Relaxed structures: P63mc PbI2(0001) [4H polytype] on P-3m1 CaCd2Sb2(0001)

1 cell of PbI2(0001) on 1 of CaCd2Sb2(0001), with [1-210] along [11-20]; the film is strained by +2.1% and +2.1% in the plane and −2.2% along its normal. The learned potential PET-MAD placed the film on the substrate, for up to three pairs of terminations. DFT then relaxed up to 6 Å on each side of the interface, with the rest of the substrate held and the rest of the film rigid, and the same atoms of each slab alone.

The interface (3 Ca, 6 Cd, 8 I, 4 Pb and 6 Sb atoms), relaxed in r2SCAN+rVV10:
27
Lattice="4.6658 0 0 -2.3329 4.0407 0 0 0 61.44" pbc="T T F"
Cd 2.331 1.348 6.904
Sb -0.002 2.697 7.447
Ca 0.001 0 9.412
Sb 2.333 1.347 11.182
Cd 0 2.694 12.197
Cd 2.333 1.347 14.16
Sb 0 2.694 15.175
Ca 0 0 16.968
Sb 2.333 1.347 18.761
Cd 0 2.694 19.776
Cd 2.333 1.347 21.739
Sb 0.006 2.691 22.736
Ca 0 0 24.522
Sb 2.328 1.35 26.421
Cd -0.002 2.694 27.038
I 0.042 2.741 30.273
Pb 0.046 0.048 32.089
I 2.375 1.393 33.897
I 0.051 2.747 37.135
Pb 2.384 1.399 38.962
I 0.051 0.053 40.788
I 0.055 2.745 44.042
Pb 0.055 0.051 45.869
I 2.388 1.399 47.695
I 0.061 2.746 50.956
Pb 2.396 1.4 52.778
I 0.062 0.052 54.61

The strained slab of P63mc PbI2(0001) [4H polytype] alone (8 I and 4 Pb atoms), relaxed in r2SCAN+rVV10:
12
Lattice="4.6658 0 0 -2.3329 4.0407 0 0 0 38.4" pbc="T T F"
I 0.054 2.743 6.992
Pb 0.052 0.051 8.823
I 2.383 1.398 10.646
I 0.054 2.749 13.934
Pb 2.387 1.401 15.761
I 0.054 0.055 17.587
I 0.058 2.748 20.84
Pb 0.058 0.054 22.667
I 2.391 1.401 24.493
I 0.064 2.748 27.754
Pb 2.4 1.402 29.576
I 0.065 0.054 31.408
